Relaxed structures from a DFT study of an adlayer of BH on Cu(111)

They can include metastable forms and reference structures, such as a clean host or a free molecule. Learned potentials proposed many of the starting structures, and made any amorphous part.

A slab (BCu64H), relaxed in rev-vdW-DF2 with the first 32 atoms held:
66
Lattice="10.2041 0 0 -5.102 8.837 0 0 0 22.5" pbc="T T F"
Cu 1.276 0.736 6
Cu 3.826 0.736 6
Cu 6.378 0.736 6
Cu 8.929 0.736 6
Cu 0 2.946 6
Cu 2.551 2.946 6
Cu 5.102 2.946 6
Cu 7.653 2.946 6
Cu -1.276 5.155 6
Cu 1.275 5.155 6
Cu 3.826 5.155 6
Cu 6.378 5.155 6
Cu -2.551 7.364 6
Cu 0 7.364 6
Cu 2.551 7.364 6
Cu 5.102 7.364 6
Cu 0 0 8.083
Cu 2.551 0 8.083
Cu 5.102 0 8.083
Cu 7.653 0 8.083
Cu -1.276 2.209 8.083
Cu 1.275 2.209 8.083
Cu 3.826 2.209 8.083
Cu 6.378 2.209 8.083
Cu -2.551 4.418 8.083
Cu 0 4.418 8.083
Cu 2.551 4.418 8.083
Cu 5.102 4.418 8.083
Cu -3.827 6.628 8.083
Cu -1.276 6.628 8.083
Cu 1.276 6.628 8.083
Cu 3.826 6.628 8.083
Cu 5.07 1.491 10.143
Cu -2.582 5.909 10.134
Cu 5.071 5.908 10.139
Cu -3.856 8.119 10.139
Cu -0.029 1.488 10.156
Cu 2.519 1.491 10.158
Cu 7.619 1.492 10.15
Cu -1.31 3.704 10.158
Cu 1.245 3.7 10.156
Cu 3.795 3.701 10.158
Cu 6.34 3.707 10.156
Cu -0.036 5.91 10.158
Cu 2.523 5.909 10.156
Cu -1.316 8.12 10.156
Cu 1.242 8.12 10.15
Cu 3.805 8.113 10.153
Cu 1.235 0.76 12.229
Cu 3.792 0.766 12.215
Cu 6.335 0.761 12.217
Cu 8.882 0.762 12.21
Cu -0.04 2.969 12.214
Cu 2.509 2.97 12.22
Cu 5.059 2.961 12.215
Cu 7.611 2.965 12.211
Cu -1.321 5.181 12.234
Cu 1.235 5.178 12.214
Cu 3.786 5.178 12.229
Cu -0.038 7.392 12.211
Cu 2.506 7.392 12.21
Cu 6.334 5.162 12.25
Cu -2.579 7.398 12.25
Cu 5.048 7.395 12.264
B 6.352 6.642 13.621
H 6.338 6.65 14.82

A slab (BCu64H), relaxed in rev-vdW-DF2 with the first 32 atoms held:
66
Lattice="10.2041 0 0 -5.102 8.837 0 0 0 22.5" pbc="T T F"
Cu 1.276 0.736 6
Cu 3.826 0.736 6
Cu 6.378 0.736 6
Cu 8.929 0.736 6
Cu 0 2.946 6
Cu 2.551 2.946 6
Cu 5.102 2.946 6
Cu 7.653 2.946 6
Cu -1.276 5.155 6
Cu 1.275 5.155 6
Cu 3.826 5.155 6
Cu 6.378 5.155 6
Cu -2.551 7.364 6
Cu 0 7.364 6
Cu 2.551 7.364 6
Cu 5.102 7.364 6
Cu 0 0 8.083
Cu 2.551 0 8.083
Cu 5.102 0 8.083
Cu 7.653 0 8.083
Cu -1.276 2.209 8.083
Cu 1.275 2.209 8.083
Cu 3.826 2.209 8.083
Cu 6.378 2.209 8.083
Cu -2.551 4.418 8.083
Cu 0 4.418 8.083
Cu 2.551 4.418 8.083
Cu 5.102 4.418 8.083
Cu -3.827 6.628 8.083
Cu -1.276 6.628 8.083
Cu 1.276 6.628 8.083
Cu 3.826 6.628 8.083
Cu -1.305 8.118 10.108
Cu -0.025 1.487 10.156
Cu 2.526 1.486 10.153
Cu 5.067 1.491 10.158
Cu 7.615 1.491 10.155
Cu -1.31 3.706 10.155
Cu 1.24 3.699 10.152
Cu 3.797 3.7 10.155
Cu 6.347 3.7 10.151
Cu -2.584 5.912 10.158
Cu -0.036 5.915 10.154
Cu 2.518 5.91 10.152
Cu 5.072 5.908 10.155
Cu -3.85 8.116 10.153
Cu 1.237 8.12 10.154
Cu 3.794 8.122 10.152
Cu 1.234 0.76 12.239
Cu 6.339 0.763 12.232
Cu 8.886 0.761 12.213
Cu -0.043 2.97 12.213
Cu 2.509 2.973 12.209
Cu 5.062 2.977 12.215
Cu 7.611 2.97 12.216
Cu -1.318 5.175 12.232
Cu 1.238 5.177 12.211
Cu 3.786 5.178 12.223
Cu 6.33 5.173 12.215
Cu 2.514 7.386 12.211
Cu 5.058 7.386 12.209
Cu 3.787 0.781 12.256
Cu -2.61 7.376 12.256
Cu -0.032 7.382 12.251
B -1.326 8.13 13.619
H -1.309 8.12 14.818

A slab (B4Cu64H4), relaxed in rev-vdW-DF2 with the first 32 atoms held:
72
Lattice="10.2041 0 0 -5.102 8.837 0 0 0 22.5" pbc="T T F"
Cu 1.276 0.736 6
Cu 3.826 0.736 6
Cu 6.378 0.736 6
Cu 8.929 0.736 6
Cu 0 2.946 6
Cu 2.551 2.946 6
Cu 5.102 2.946 6
Cu 7.653 2.946 6
Cu -1.276 5.155 6
Cu 1.275 5.155 6
Cu 3.826 5.155 6
Cu 6.378 5.155 6
Cu -2.551 7.364 6
Cu 0 7.364 6
Cu 2.551 7.364 6
Cu 5.102 7.364 6
Cu 0 0 8.083
Cu 2.551 0 8.083
Cu 5.102 0 8.083
Cu 7.653 0 8.083
Cu -1.276 2.209 8.083
Cu 1.275 2.209 8.083
Cu 3.826 2.209 8.083
Cu 6.378 2.209 8.083
Cu -2.551 4.418 8.083
Cu 0 4.418 8.083
Cu 2.551 4.418 8.083
Cu 5.102 4.418 8.083
Cu -3.827 6.628 8.083
Cu -1.276 6.628 8.083
Cu 1.276 6.628 8.083
Cu 3.826 6.628 8.083
Cu 2.528 1.496 10.148
Cu 5.07 1.473 10.142
Cu 7.617 1.485 10.149
Cu 6.333 3.669 10.095
Cu 5.064 5.915 10.115
Cu -3.83 8.138 10.11
Cu 3.78 8.123 10.128
Cu -0.029 1.498 10.15
Cu -1.319 3.723 10.178
Cu 1.253 3.713 10.155
Cu 3.8 3.719 10.178
Cu -2.591 5.92 10.176
Cu -0.054 5.896 10.192
Cu 2.543 5.914 10.215
Cu -1.319 8.11 10.178
Cu 1.257 8.084 10.188
Cu 6.302 5.011 12.101
Cu 5.092 7.539 12.075
Cu 6.333 0.728 12.213
Cu 1.252 0.828 12.209
Cu 3.782 0.755 12.207
Cu 8.883 0.8 12.207
Cu 5.04 2.892 12.205
Cu 7.607 2.917 12.203
Cu -0.047 2.998 12.215
Cu 2.501 2.978 12.208
Cu 1.216 5.173 12.222
Cu -0.037 7.383 12.223
Cu -2.642 7.437 12.332
Cu 3.832 5.133 12.354
Cu -1.394 5.203 12.366
Cu 2.571 7.368 12.368
B 4.261 6.707 13.74
B -3.102 5.916 13.752
B 5.421 5.458 14.042
B 5.947 7.166 14.049
H -2.136 5.543 14.398
H 3.296 7.09 14.382
H 5.244 4.671 14.937
H -4.107 7.963 14.938

A slab (B4Cu64H4), relaxed in rev-vdW-DF2 with the first 32 atoms held:
72
Lattice="10.2041 0 0 -5.102 8.837 0 0 0 22.5" pbc="T T F"
Cu 1.276 0.736 6
Cu 3.826 0.736 6
Cu 6.378 0.736 6
Cu 8.929 0.736 6
Cu 0 2.946 6
Cu 2.551 2.946 6
Cu 5.102 2.946 6
Cu 7.653 2.946 6
Cu -1.276 5.155 6
Cu 1.275 5.155 6
Cu 3.826 5.155 6
Cu 6.378 5.155 6
Cu -2.551 7.364 6
Cu 0 7.364 6
Cu 2.551 7.364 6
Cu 5.102 7.364 6
Cu 0 0 8.083
Cu 2.551 0 8.083
Cu 5.102 0 8.083
Cu 7.653 0 8.083
Cu -1.276 2.209 8.083
Cu 1.275 2.209 8.083
Cu 3.826 2.209 8.083
Cu 6.378 2.209 8.083
Cu -2.551 4.418 8.083
Cu 0 4.418 8.083
Cu 2.551 4.418 8.083
Cu 5.102 4.418 8.083
Cu -3.827 6.628 8.083
Cu -1.276 6.628 8.083
Cu 1.276 6.628 8.083
Cu 3.826 6.628 8.083
Cu 2.523 1.492 10.143
Cu 1.24 3.699 10.13
Cu -2.577 5.904 10.146
Cu -0.027 5.91 10.139
Cu 2.516 5.921 10.149
Cu 5.075 5.912 10.148
Cu -3.856 8.125 10.141
Cu -0.049 1.489 10.164
Cu 5.082 1.498 10.163
Cu 7.615 1.486 10.166
Cu -1.321 3.691 10.165
Cu 3.807 3.693 10.152
Cu 6.356 3.682 10.174
Cu -1.29 8.124 10.154
Cu 1.254 8.118 10.164
Cu 3.786 8.131 10.17
Cu 6.23 0.698 12.235
Cu 1.253 0.767 12.199
Cu 3.749 0.761 12.22
Cu -0.017 2.992 12.2
Cu 2.489 2.979 12.194
Cu -1.302 5.202 12.196
Cu 1.228 5.166 12.192
Cu 3.781 5.18 12.168
Cu 6.356 5.21 12.194
Cu -2.581 7.394 12.213
Cu -0.059 7.356 12.22
Cu 5.097 7.391 12.188
Cu 8.94 0.789 12.284
Cu 5.018 3.012 12.273
Cu 7.664 3.012 12.292
Cu 2.521 7.335 12.259
B 6.316 2.334 13.735
B 2.585 8.797 13.736
B 7.892 1.665 14.071
H 5.476 3.158 14.124
H 2.915 7.667 14.116
B 6.379 0.786 14.388
H 8.671 2.114 14.876
H 5.695 0.398 15.29

A slab (B4Cu64H4), relaxed in rev-vdW-DF2 with the first 32 atoms held:
72
Lattice="10.2041 0 0 -5.102 8.837 0 0 0 22.5" pbc="T T F"
Cu 1.276 0.736 6
Cu 3.826 0.736 6
Cu 6.378 0.736 6
Cu 8.929 0.736 6
Cu 0 2.946 6
Cu 2.551 2.946 6
Cu 5.102 2.946 6
Cu 7.653 2.946 6
Cu -1.276 5.155 6
Cu 1.275 5.155 6
Cu 3.826 5.155 6
Cu 6.378 5.155 6
Cu -2.551 7.364 6
Cu 0 7.364 6
Cu 2.551 7.364 6
Cu 5.102 7.364 6
Cu 0 0 8.083
Cu 2.551 0 8.083
Cu 5.102 0 8.083
Cu 7.653 0 8.083
Cu -1.276 2.209 8.083
Cu 1.275 2.209 8.083
Cu 3.826 2.209 8.083
Cu 6.378 2.209 8.083
Cu -2.551 4.418 8.083
Cu 0 4.418 8.083
Cu 2.551 4.418 8.083
Cu 5.102 4.418 8.083
Cu -3.827 6.628 8.083
Cu -1.276 6.628 8.083
Cu 1.276 6.628 8.083
Cu 3.826 6.628 8.083
Cu -0.025 1.506 10.138
Cu 7.617 1.497 10.127
Cu -2.597 5.907 10.14
Cu 2.523 5.905 10.139
Cu 3.8 8.112 10.133
Cu 2.507 1.486 10.18
Cu 5.081 1.484 10.172
Cu -1.311 3.699 10.152
Cu 1.244 3.702 10.16
Cu 3.779 3.683 10.171
Cu 6.347 3.691 10.166
Cu -0.027 5.911 10.151
Cu 5.063 5.904 10.152
Cu -3.866 8.124 10.16
Cu -1.311 8.12 10.152
Cu 1.249 8.136 10.174
Cu 8.846 0.716 12.11
Cu 3.806 0.749 12.21
Cu 5.042 2.965 12.227
Cu -0.049 3.118 12.216
Cu -1.343 5.232 12.194
Cu 1.248 5.232 12.198
Cu 3.773 5.16 12.212
Cu 6.322 5.172 12.212
Cu -2.587 7.373 12.205
Cu -0.041 7.401 12.22
Cu 2.504 7.364 12.2
Cu 5.048 7.367 12.243
Cu 1.241 0.694 12.273
Cu 6.356 0.768 12.339
Cu 2.465 2.939 12.3
Cu 7.603 2.963 12.26
B 0.786 2.024 13.844
B -0.889 2.122 13.8
B -0.189 0.578 13.98
B 8.099 1.031 14.002
H 8.289 2.33 14.561
H 1.605 2.421 14.633
H 7.44 0.495 14.838
H 4.973 8.543 14.801

A slab (B4Cu64H4), relaxed in rev-vdW-DF2 with the first 32 atoms held:
72
Lattice="10.2041 0 0 -5.102 8.837 0 0 0 22.5" pbc="T T F"
Cu 1.276 0.736 6
Cu 3.826 0.736 6
Cu 6.378 0.736 6
Cu 8.929 0.736 6
Cu 0 2.946 6
Cu 2.551 2.946 6
Cu 5.102 2.946 6
Cu 7.653 2.946 6
Cu -1.276 5.155 6
Cu 1.275 5.155 6
Cu 3.826 5.155 6
Cu 6.378 5.155 6
Cu -2.551 7.364 6
Cu 0 7.364 6
Cu 2.551 7.364 6
Cu 5.102 7.364 6
Cu 0 0 8.083
Cu 2.551 0 8.083
Cu 5.102 0 8.083
Cu 7.653 0 8.083
Cu -1.276 2.209 8.083
Cu 1.275 2.209 8.083
Cu 3.826 2.209 8.083
Cu 6.378 2.209 8.083
Cu -2.551 4.418 8.083
Cu 0 4.418 8.083
Cu 2.551 4.418 8.083
Cu 5.102 4.418 8.083
Cu -3.827 6.628 8.083
Cu -1.276 6.628 8.083
Cu 1.276 6.628 8.083
Cu 3.826 6.628 8.083
Cu 2.513 1.486 10.133
Cu 1.231 3.7 10.138
Cu 3.793 3.713 10.132
Cu 6.342 3.711 10.14
Cu 3.801 8.108 10.141
Cu -0.032 1.486 10.153
Cu 5.053 1.492 10.168
Cu 7.62 1.491 10.153
Cu -1.31 3.702 10.159
Cu -2.561 5.908 10.173
Cu -0.023 5.905 10.181
Cu 2.514 5.905 10.166
Cu 5.073 5.914 10.151
Cu -3.856 8.125 10.162
Cu -1.313 8.133 10.172
Cu 1.24 8.115 10.158
Cu 2.562 2.973 12.122
Cu 8.848 0.716 12.197
Cu 6.32 0.76 12.226
Cu -0.173 2.891 12.212
Cu 5.077 2.987 12.203
Cu 7.552 2.964 12.197
Cu 3.801 5.195 12.239
Cu 6.347 5.193 12.216
Cu -2.589 7.386 12.224
Cu -0.051 7.423 12.213
Cu 2.513 7.411 12.202
Cu 5.067 7.391 12.211
Cu 1.229 0.765 12.253
Cu 3.759 0.786 12.322
Cu -1.276 5.163 12.311
Cu 1.284 5.233 12.276
B 1.108 2.674 13.798
B 0.332 4.168 13.836
B 2.663 2.208 14.03
B 2.073 4.072 13.987
H 1.456 1.692 14.571
H -0.43 4.665 14.627
H 2.779 4.574 14.815
H 3.468 1.907 14.855

A slab (B6Cu64H6), relaxed in rev-vdW-DF2 with the first 32 atoms held:
76
Lattice="10.2041 0 0 -5.102 8.837 0 0 0 22.5" pbc="T T F"
Cu 1.276 0.736 6
Cu 3.826 0.736 6
Cu 6.378 0.736 6
Cu 8.929 0.736 6
Cu 0 2.946 6
Cu 2.551 2.946 6
Cu 5.102 2.946 6
Cu 7.653 2.946 6
Cu -1.276 5.155 6
Cu 1.275 5.155 6
Cu 3.826 5.155 6
Cu 6.378 5.155 6
Cu -2.551 7.364 6
Cu 0 7.364 6
Cu 2.551 7.364 6
Cu 5.102 7.364 6
Cu 0 0 8.083
Cu 2.551 0 8.083
Cu 5.102 0 8.083
Cu 7.653 0 8.083
Cu -1.276 2.209 8.083
Cu 1.275 2.209 8.083
Cu 3.826 2.209 8.083
Cu 6.378 2.209 8.083
Cu -2.551 4.418 8.083
Cu 0 4.418 8.083
Cu 2.551 4.418 8.083
Cu 5.102 4.418 8.083
Cu -3.827 6.628 8.083
Cu -1.276 6.628 8.083
Cu 1.276 6.628 8.083
Cu 3.826 6.628 8.083
Cu 5.077 1.49 10.142
Cu -1.273 3.706 10.121
Cu 3.791 3.704 10.132
Cu 6.345 3.708 10.109
Cu 2.526 5.912 10.137
Cu -1.306 8.12 10.145
Cu -0.06 1.482 10.178
Cu 2.502 1.496 10.152
Cu 7.627 1.473 10.152
Cu 1.236 3.693 10.158
Cu -2.576 5.902 10.163
Cu -0.044 5.902 10.171
Cu 5.088 5.917 10.186
Cu -3.865 8.132 10.178
Cu 1.249 8.116 10.166
Cu 3.802 8.115 10.18
Cu 7.619 3 12.079
Cu 3.782 0.766 12.19
Cu 0.021 3.005 12.246
Cu 2.543 3.002 12.205
Cu 5.043 2.987 12.167
Cu 1.239 5.198 12.194
Cu 3.791 5.177 12.204
Cu 2.467 7.328 12.22
Cu -2.572 7.399 12.194
Cu -0.055 7.392 12.218
Cu 8.732 0.654 12.301
Cu 1.264 0.821 12.258
Cu 6.276 0.785 12.271
Cu -1.341 5.188 12.298
Cu 6.363 5.171 12.266
Cu 5.06 7.369 12.302
B 0.011 0.102 13.739
B 7.515 1.926 13.895
B -1.163 2.665 13.993
B 7.753 3.787 14.002
B 0.319 1.779 14.075
H 5.502 7.896 14.251
B 8.913 0.986 14.478
H 6.514 1.651 14.504
H -1.256 3.874 14.598
H 7.007 4.303 14.781
H 1.151 2.128 14.875
H 8.574 0.473 15.51

A slab (B6Cu64H6), relaxed in rev-vdW-DF2 with the first 32 atoms held:
76
Lattice="10.2041 0 0 -5.102 8.837 0 0 0 22.5" pbc="T T F"
Cu 1.276 0.736 6
Cu 3.826 0.736 6
Cu 6.378 0.736 6
Cu 8.929 0.736 6
Cu 0 2.946 6
Cu 2.551 2.946 6
Cu 5.102 2.946 6
Cu 7.653 2.946 6
Cu -1.276 5.155 6
Cu 1.275 5.155 6
Cu 3.826 5.155 6
Cu 6.378 5.155 6
Cu -2.551 7.364 6
Cu 0 7.364 6
Cu 2.551 7.364 6
Cu 5.102 7.364 6
Cu 0 0 8.083
Cu 2.551 0 8.083
Cu 5.102 0 8.083
Cu 7.653 0 8.083
Cu -1.276 2.209 8.083
Cu 1.275 2.209 8.083
Cu 3.826 2.209 8.083
Cu 6.378 2.209 8.083
Cu -2.551 4.418 8.083
Cu 0 4.418 8.083
Cu 2.551 4.418 8.083
Cu 5.102 4.418 8.083
Cu -3.827 6.628 8.083
Cu -1.276 6.628 8.083
Cu 1.276 6.628 8.083
Cu 3.826 6.628 8.083
Cu -0.026 1.495 10.146
Cu 2.519 1.518 10.15
Cu 5.065 1.488 10.139
Cu 7.631 1.485 10.144
Cu 6.346 3.693 10.147
Cu -3.866 8.12 10.137
Cu -1.306 8.126 10.133
Cu 3.795 8.104 10.137
Cu -1.294 3.701 10.165
Cu 1.254 3.717 10.171
Cu 3.787 3.714 10.188
Cu -2.57 5.903 10.153
Cu -0.032 5.902 10.178
Cu 2.514 5.896 10.188
Cu 5.051 5.901 10.155
Cu 1.264 8.098 10.168
Cu 8.873 0.747 12.179
Cu 1.252 0.751 12.181
Cu 3.786 0.753 12.202
Cu 6.33 0.759 12.207
Cu -0.044 2.897 12.222
Cu 5.079 2.932 12.208
Cu 7.593 2.931 12.197
Cu 6.337 5.165 12.172
Cu -2.595 7.401 12.183
Cu -0.082 7.445 12.208
Cu 5.097 7.424 12.207
Cu 2.516 2.934 12.282
Cu 3.844 5.119 12.327
Cu -1.385 5.176 12.292
Cu 1.149 5.317 12.293
Cu 2.517 7.424 12.286
B -0.086 4.317 13.701
B 2.615 5.733 13.842
B 3.911 6.725 13.774
B 1.201 3.191 14.053
B 2.773 3.957 14.144
H -1.175 4.658 14.168
H 4.826 7.228 14.384
B 1.33 4.875 14.578
H 0.982 2.266 14.797
H 3.118 6.49 14.807
H 3.653 3.622 14.888
H 1.027 5.339 15.648

A slab (B6Cu64H6), relaxed in rev-vdW-DF2 with the first 32 atoms held:
76
Lattice="10.2041 0 0 -5.102 8.837 0 0 0 22.5" pbc="T T F"
Cu 1.276 0.736 6
Cu 3.826 0.736 6
Cu 6.378 0.736 6
Cu 8.929 0.736 6
Cu 0 2.946 6
Cu 2.551 2.946 6
Cu 5.102 2.946 6
Cu 7.653 2.946 6
Cu -1.276 5.155 6
Cu 1.275 5.155 6
Cu 3.826 5.155 6
Cu 6.378 5.155 6
Cu -2.551 7.364 6
Cu 0 7.364 6
Cu 2.551 7.364 6
Cu 5.102 7.364 6
Cu 0 0 8.083
Cu 2.551 0 8.083
Cu 5.102 0 8.083
Cu 7.653 0 8.083
Cu -1.276 2.209 8.083
Cu 1.275 2.209 8.083
Cu 3.826 2.209 8.083
Cu 6.378 2.209 8.083
Cu -2.551 4.418 8.083
Cu 0 4.418 8.083
Cu 2.551 4.418 8.083
Cu 5.102 4.418 8.083
Cu -3.827 6.628 8.083
Cu -1.276 6.628 8.083
Cu 1.276 6.628 8.083
Cu 3.826 6.628 8.083
Cu 2.521 1.491 10.143
Cu 7.607 1.458 10.132
Cu -1.291 3.701 10.119
Cu 1.234 3.703 10.149
Cu 6.343 3.692 10.133
Cu 5.069 5.91 10.146
Cu -3.853 8.12 10.146
Cu 3.8 8.114 10.137
Cu -0.053 1.494 10.169
Cu 5.078 1.497 10.168
Cu 3.794 3.695 10.154
Cu -2.562 5.899 10.167
Cu -0.031 5.925 10.184
Cu 2.513 5.928 10.153
Cu -1.288 8.116 10.175
Cu 1.239 8.128 10.206
Cu 7.639 2.966 12.082
Cu 8.926 0.716 12.226
Cu 1.242 0.757 12.201
Cu 3.71 0.761 12.213
Cu 2.493 2.975 12.21
Cu 1.25 5.164 12.203
Cu 3.786 5.174 12.193
Cu 6.333 5.194 12.187
Cu -2.59 7.369 12.213
Cu 5.094 7.373 12.207
Cu 6.166 0.815 12.335
Cu -0.053 2.994 12.27
Cu 5.048 3.016 12.267
Cu -1.32 5.145 12.261
Cu -0.059 7.37 12.319
Cu 2.563 7.376 12.254
B 1.344 8.088 13.764
B 6.674 2.496 13.907
B 8.078 1.551 13.998
B -1.818 3.231 14.008
B 2.965 8.655 14.078
H 0.638 7.236 14.285
B 6.585 0.814 14.509
H 5.923 3.221 14.504
H -1.117 2.248 14.577
H -1.714 4.135 14.783
H 3.698 8.123 14.873
H 5.999 0.855 15.557

A slab (B6Cu64H6), relaxed in rev-vdW-DF2 with the first 32 atoms held:
76
Lattice="10.2041 0 0 -5.102 8.837 0 0 0 22.5" pbc="T T F"
Cu 1.276 0.736 6
Cu 3.826 0.736 6
Cu 6.378 0.736 6
Cu 8.929 0.736 6
Cu 0 2.946 6
Cu 2.551 2.946 6
Cu 5.102 2.946 6
Cu 7.653 2.946 6
Cu -1.276 5.155 6
Cu 1.275 5.155 6
Cu 3.826 5.155 6
Cu 6.378 5.155 6
Cu -2.551 7.364 6
Cu 0 7.364 6
Cu 2.551 7.364 6
Cu 5.102 7.364 6
Cu 0 0 8.083
Cu 2.551 0 8.083
Cu 5.102 0 8.083
Cu 7.653 0 8.083
Cu -1.276 2.209 8.083
Cu 1.275 2.209 8.083
Cu 3.826 2.209 8.083
Cu 6.378 2.209 8.083
Cu -2.551 4.418 8.083
Cu 0 4.418 8.083
Cu 2.551 4.418 8.083
Cu 5.102 4.418 8.083
Cu -3.827 6.628 8.083
Cu -1.276 6.628 8.083
Cu 1.276 6.628 8.083
Cu 3.826 6.628 8.083
Cu -0.034 1.492 10.142
Cu 2.525 1.49 10.14
Cu -1.294 3.704 10.126
Cu 1.232 3.697 10.143
Cu 3.792 3.686 10.139
Cu 6.335 3.693 10.135
Cu 2.498 5.922 10.146
Cu -3.863 8.12 10.143
Cu -1.296 8.119 10.15
Cu 3.779 8.113 10.143
Cu 5.103 1.48 10.207
Cu 7.621 1.481 10.164
Cu -2.578 5.899 10.159
Cu -0.047 5.911 10.167
Cu 5.074 5.9 10.155
Cu 1.251 8.141 10.209
Cu 7.64 3.018 12.1
Cu 3.752 0.75 12.206
Cu 8.98 0.743 12.191
Cu 1.264 0.761 12.204
Cu -0.045 2.959 12.231
Cu 2.474 2.97 12.197
Cu 4.994 2.979 12.244
Cu 1.196 5.151 12.194
Cu 3.757 5.168 12.163
Cu 6.328 5.229 12.24
Cu -2.591 7.41 12.205
Cu -0.077 7.382 12.208
Cu 5.072 7.381 12.179
Cu -1.344 5.193 12.323
Cu 2.473 7.327 12.262
Cu 6.3 0.761 12.472
B 2.745 8.74 13.733
B 6.38 2.598 13.818
B 7.509 4.156 13.872
H 2.773 7.545 14.087
B 8.022 2.597 14.23
H 5.317 3.031 14.236
B 8.856 1.155 14.311
H 6.852 4.971 14.471
B 7.009 1.155 14.586
H -1.758 3.74 14.769
H -0.446 0.95 15.076
H 6.456 0.881 15.619

A slab (B8Cu64H8), relaxed in rev-vdW-DF2 with the first 32 atoms held:
80
Lattice="10.2041 0 0 -5.102 8.837 0 0 0 22.5" pbc="T T F"
Cu 1.276 0.736 6
Cu 3.826 0.736 6
Cu 6.378 0.736 6
Cu 8.929 0.736 6
Cu 0 2.946 6
Cu 2.551 2.946 6
Cu 5.102 2.946 6
Cu 7.653 2.946 6
Cu -1.276 5.155 6
Cu 1.275 5.155 6
Cu 3.826 5.155 6
Cu 6.378 5.155 6
Cu -2.551 7.364 6
Cu 0 7.364 6
Cu 2.551 7.364 6
Cu 5.102 7.364 6
Cu 0 0 8.083
Cu 2.551 0 8.083
Cu 5.102 0 8.083
Cu 7.653 0 8.083
Cu -1.276 2.209 8.083
Cu 1.275 2.209 8.083
Cu 3.826 2.209 8.083
Cu 6.378 2.209 8.083
Cu -2.551 4.418 8.083
Cu 0 4.418 8.083
Cu 2.551 4.418 8.083
Cu 5.102 4.418 8.083
Cu -3.827 6.628 8.083
Cu -1.276 6.628 8.083
Cu 1.276 6.628 8.083
Cu 3.826 6.628 8.083
Cu -2.582 5.891 10.146
Cu 5.059 5.884 10.144
Cu -3.858 8.114 10.118
Cu -1.306 8.132 10.13
Cu 3.798 8.116 10.147
Cu -0.021 1.502 10.152
Cu 2.528 1.518 10.169
Cu 5.059 1.481 10.171
Cu 7.649 1.484 10.172
Cu -1.292 3.695 10.159
Cu 1.258 3.714 10.174
Cu 3.795 3.69 10.153
Cu 6.349 3.703 10.178
Cu -0.044 5.904 10.16
Cu 2.517 5.916 10.174
Cu 1.261 8.123 10.155
Cu -2.502 7.33 12.146
Cu 1.256 0.821 12.164
Cu 6.337 0.78 12.215
Cu 5.066 2.95 12.214
Cu 7.595 2.93 12.212
Cu 3.772 5.124 12.236
Cu 4.999 7.319 12.152
Cu -0.038 7.45 12.182
Cu 3.773 0.743 12.302
Cu 8.928 0.75 12.272
Cu -0.028 2.954 12.253
Cu 2.528 2.961 12.314
Cu -1.382 5.13 12.255
Cu 6.309 5.182 12.276
Cu 1.146 5.319 12.27
Cu 2.493 7.454 12.262
B -0.072 4.398 13.74
B 2.558 5.922 13.72
B -3.836 7.077 13.745
B -4.694 8.576 13.745
B -2.969 8.575 13.761
B 1.279 3.357 14.099
B 2.812 4.225 14.093
H 2.85 7.034 14.146
H -1.157 4.776 14.176
H 2.948 0.226 14.516
H 9.788 0.223 14.492
B 1.322 5.041 14.548
H 6.359 6.116 14.487
H 1.085 2.41 14.813
H 3.709 3.927 14.841
H 1.016 5.614 15.561

A slab (B8Cu64H8), relaxed in rev-vdW-DF2 with the first 32 atoms held:
80
Lattice="10.2041 0 0 -5.102 8.837 0 0 0 22.5" pbc="T T F"
Cu 1.276 0.736 6
Cu 3.826 0.736 6
Cu 6.378 0.736 6
Cu 8.929 0.736 6
Cu 0 2.946 6
Cu 2.551 2.946 6
Cu 5.102 2.946 6
Cu 7.653 2.946 6
Cu -1.276 5.155 6
Cu 1.275 5.155 6
Cu 3.826 5.155 6
Cu 6.378 5.155 6
Cu -2.551 7.364 6
Cu 0 7.364 6
Cu 2.551 7.364 6
Cu 5.102 7.364 6
Cu 0 0 8.083
Cu 2.551 0 8.083
Cu 5.102 0 8.083
Cu 7.653 0 8.083
Cu -1.276 2.209 8.083
Cu 1.275 2.209 8.083
Cu 3.826 2.209 8.083
Cu 6.378 2.209 8.083
Cu -2.551 4.418 8.083
Cu 0 4.418 8.083
Cu 2.551 4.418 8.083
Cu 5.102 4.418 8.083
Cu -3.827 6.628 8.083
Cu -1.276 6.628 8.083
Cu 1.276 6.628 8.083
Cu 3.826 6.628 8.083
Cu 1.237 3.684 10.138
Cu 3.8 3.691 10.133
Cu -2.599 5.887 10.126
Cu -0.051 5.918 10.12
Cu 2.524 5.914 10.142
Cu 5.078 5.899 10.133
Cu -3.854 8.125 10.128
Cu -1.295 8.133 10.108
Cu 2.512 1.452 10.169
Cu 5.074 1.522 10.167
Cu 7.651 1.502 10.171
Cu -1.283 3.688 10.186
Cu 6.336 3.731 10.216
Cu 1.258 8.121 10.173
Cu 3.786 8.13 10.151
Cu -0.001 1.477 10.282
Cu 2.505 2.88 12.137
Cu -2.512 7.337 12.091
Cu 5.011 7.365 12.107
Cu 3.872 0.781 12.229
Cu 6.362 0.797 12.195
Cu 7.591 3.002 12.233
Cu -1.356 5.162 12.206
Cu 1.108 5.243 12.16
Cu 3.831 5.206 12.184
Cu -0.036 7.423 12.184
Cu 8.855 0.782 12.332
Cu -0.029 3.006 12.345
Cu 5.054 3.037 12.305
Cu 2.474 7.353 12.287
Cu 6.35 5.287 12.427
Cu 1.259 0.742 12.479
B 1.573 3.91 13.72
B -2.306 8.617 13.687
B 4.945 8.593 13.745
B 3.306 3.915 13.77
B 2.425 5.398 13.768
H 3.747 0.485 14.062
H 9.087 0.406 14.186
B -2.884 7.045 14.188
B 5.608 7.04 14.187
H 0.722 3.38 14.419
H 4.102 3.429 14.542
H 2.455 6.36 14.504
B -3.752 8.546 14.617
H 4.918 6.346 14.88
H -2.177 6.383 14.901
H 1.349 0.233 15.701
